Relaxed crystal structures

SrCaFe2O6 (R32), relaxed in r2SCAN:
{"group": "R32", "cell": {"a": 5.377, "c": 13.079}, "sites": [["Sr", "3a", 0, 0, 0], ["Ca", "3b", 0, 0, 0.5], ["Fe", "6c", 0, 0, 0.25], ["O", "9d", 0.5294, 0, 0], ["O", "9e", 0.4539, 0, 0.5]]}

SrBiFe2O6 (R-3), relaxed in r2SCAN:
{"group": "R-3", "cell": {"a": 5.506, "c": 26.575}, "sites": [["Sr", "6c", 0, 0, 0.3742], ["Bi", "6c", 0, 0, 0.1176], ["Fe", "3a", 0, 0, 0], ["Fe", "3b", 0, 0, 0.5], ["Fe", "6c", 0, 0, 0.2472], ["O", "18f", 0.3188, 0.1986, 0.042], ["O", "18f", 0.0002, 0.4279, 0.1242]]}

BaSrFe2O6 (R-3m), relaxed in r2SCAN:
{"group": "R-3m", "cell": {"a": 5.602, "c": 27.577}, "sites": [["Ba", "6c", 0, 0, 0.1268], ["Sr", "6c", 0, 0, 0.2896], ["Fe", "3a", 0, 0, 0], ["Fe", "3b", 0, 0, 0.5], ["Fe", "6c", 0, 0, 0.407], ["O", "18h", 0.4828, 0.5172, 0.1248], ["O", "18h", 0.4966, 0.5034, 0.2933]]}

Sr2MnFeO6 (C2/m), relaxed in r2SCAN:
{"group": "C2/m", "cell": {"a": 9.464, "b": 5.473, "c": 9.567, "beta": 107.5}, "sites": [["Sr", "4i", 0.1207, 0, 0.3813], ["Sr", "4i", 0.298, 0, 0.868], ["Mn", "4i", 0.3959, 0, 0.2283], ["Fe", "2a", 0, 0, 0], ["Fe", "2d", 0, 0.5, 0.5], ["O", "4i", 0.195, 0, 0.1476], ["O", "4i", 0.401, 0, 0.6397], ["O", "8j", 0.0676, 0.2562, 0.8867], ["O", "8j", 0.1212, 0.2702, 0.6171]]}

Sr2FeRhO6 (R-3m), relaxed in r2SCAN:
{"group": "R-3m", "cell": {"a": 5.528, "c": 28.021}, "sites": [["Sr", "6c", 0, 0, 0.1275], ["Sr", "6c", 0, 0, 0.2913], ["Fe", "3a", 0, 0, 0], ["Fe", "3b", 0, 0, 0.5], ["Rh", "6c", 0, 0, 0.4119], ["O", "18h", 0.4897, 0.5103, 0.1266], ["O", "18h", 0.5002, 0.4998, 0.2932]]}

Sr2FeIrO6 (C2/m), relaxed in r2SCAN:
{"group": "C2/m", "cell": {"a": 9.612, "b": 5.518, "c": 9.77, "beta": 104.95}, "sites": [["Sr", "4i", 0.1237, 0, 0.3915], ["Sr", "4i", 0.3026, 0, 0.8703], ["Fe", "2a", 0, 0, 0], ["Fe", "2d", 0, 0.5, 0.5], ["Ir", "4i", 0.3908, 0, 0.2346], ["O", "4i", 0.1819, 0, 0.1555], ["O", "4i", 0.4056, 0, 0.6503], ["O", "8j", 0.0834, 0.2541, 0.8999], ["O", "8j", 0.1227, 0.2673, 0.6104]]}

Sr2FeRuO6 (C2/m), relaxed in r2SCAN:
{"group": "C2/m", "cell": {"a": 9.63, "b": 5.542, "c": 9.672, "beta": 107.18}, "sites": [["Sr", "4i", 0.1269, 0, 0.3975], ["Sr", "4i", 0.296, 0, 0.8581], ["Fe", "2a", 0, 0, 0], ["Fe", "2d", 0, 0.5, 0.5], ["Ru", "4i", 0.3937, 0, 0.2301], ["O", "4i", 0.184, 0, 0.1586], ["O", "4i", 0.4016, 0, 0.6474], ["O", "8j", 0.0813, 0.2539, 0.8996], ["O", "8j", 0.1215, 0.2637, 0.617]]}

Sr2FeRuO6 (C2/m), relaxed in r2SCAN:
{"group": "I2/m", "cell": {"a": 5.574, "b": 5.536, "c": 7.802, "beta": 89.99}, "sites": [["Sr", "4i", 0.5014, 0, 0.2502], ["Fe", "2a", 0, 0, 0], ["Ru", "2c", 0, 0, 0.5], ["O", "4i", 0.043, 0, 0.2522], ["O", "8j", 0.253, 0.2529, 0.9784]]}

Sr2FeIrO6 (C2/m), relaxed in PBE+U:
{"group": "C2/m", "cell": {"a": 9.84, "b": 5.611, "c": 9.819, "beta": 104.71}, "sites": [["Sr", "4i", 0.1257, 0, 0.3928], ["Sr", "4i", 0.2966, 0, 0.8636], ["Fe", "2a", 0, 0, 0], ["Fe", "2d", 0, 0.5, 0.5], ["Ir", "4i", 0.3862, 0, 0.2302], ["O", "4i", 0.1796, 0, 0.1567], ["O", "4i", 0.411, 0, 0.665], ["O", "8j", 0.0885, 0.2551, 0.9025], ["O", "8j", 0.1309, 0.2604, 0.6212]]}

Sr2FeOsO6 (P-1), relaxed in r2SCAN:
{"group": "P-1", "cell": {"a": 5.558, "b": 5.581, "c": 9.744, "alpha": 90.3, "beta": 104.08, "gamma": 119.18}, "sites": [["Sr", "2i", 0.2514, 0.1252, 0.3953], ["Sr", "2i", 0.4086, 0.6991, 0.1416], ["Fe", "1a", 0, 0, 0], ["Fe", "1g", 0, 0.5, 0.5], ["Os", "2i", 0.2197, 0.6179, 0.771], ["O", "2i", 0.1493, 0.3493, 0.9013], ["O", "2i", 0.182, 0.8537, 0.8981], ["O", "2i", 0.1881, 0.5682, 0.3416], ["O", "2i", 0.2447, 0.3759, 0.629], ["O", "2i", 0.2733, 0.8722, 0.6223], ["O", "2i", 0.3642, 0.1951, 0.1553]]}

Sr2FeTcO6 (C2/m), relaxed in r2SCAN:
{"group": "C2/m", "cell": {"a": 9.649, "b": 5.546, "c": 9.682, "beta": 106.84}, "sites": [["Sr", "4i", 0.1297, 0, 0.3994], ["Sr", "4i", 0.2963, 0, 0.8596], ["Fe", "2a", 0, 0, 0], ["Fe", "2d", 0, 0.5, 0.5], ["Tc", "4i", 0.3938, 0, 0.2307], ["O", "4i", 0.1854, 0, 0.1583], ["O", "4i", 0.4007, 0, 0.6463], ["O", "8j", 0.0818, 0.2539, 0.8984], ["O", "8j", 0.1225, 0.2657, 0.6144]]}

Sr2FeTcO6 (C2/m), relaxed in r2SCAN:
{"group": "I2/m", "cell": {"a": 5.574, "b": 5.544, "c": 7.831, "beta": 90.02}, "sites": [["Sr", "4i", 0.5012, 0, 0.2502], ["Fe", "2a", 0, 0, 0], ["Tc", "2c", 0, 0, 0.5], ["O", "4i", 0.04, 0, 0.2539], ["O", "8j", 0.2542, 0.2536, 0.9794]]}

BaSrFe2O6 (R-3m), relaxed in PBE+U:
{"group": "R-3m", "cell": {"a": 5.65, "c": 28.144}, "sites": [["Ba", "6c", 0, 0, 0.1267], ["Sr", "6c", 0, 0, 0.2919], ["Fe", "3a", 0, 0, 0], ["Fe", "3b", 0, 0, 0.5], ["Fe", "6c", 0, 0, 0.4083], ["O", "18h", 0.484, 0.516, 0.1252], ["O", "18h", 0.5001, 0.4999, 0.2942]]}
